Relaxed structures from a DFT study of gaseous SnH3Br; name: bromotrihydridotin

They can include metastable forms and fragments. An ion may have rearranged or come apart. Learned potentials proposed many of the starting structures.

The neutral form of SnH3Br (1 Br, 3 H and 1 Sn atoms, singlet), relaxed in ωB97X-D3(BJ):
5
pbc="F F F"
Sn -0.124 -0.142 0.072
H -0.309 -1.295 -1.156
H -1.585 0.629 0.452
H 0.634 -0.786 1.443
Br 1.384 1.595 -0.811

The cation of SnH3Br (1 Br, 3 H and 1 Sn atoms, charge +1, doublet), relaxed in ωB97X-D3(BJ):
5
pbc="F F F"
Sn -0.3 -0.294 0.101
H -0.267 -1.211 -1.304
H -1.592 0.736 0.393
H 0.63 -0.801 1.409
Br 1.529 1.569 -0.599

The anion of SnH3Br (1 Br, 3 H and 1 Sn atoms, charge -1, doublet), relaxed in ωB97X-D3(BJ):
5
pbc="F F F"
Sn -0.284 0.168 0.072
H -0.347 -1.069 -1.145
H -1.973 0.059 0.698
H 0.557 -0.61 1.377
Br 2.046 1.452 -1.002
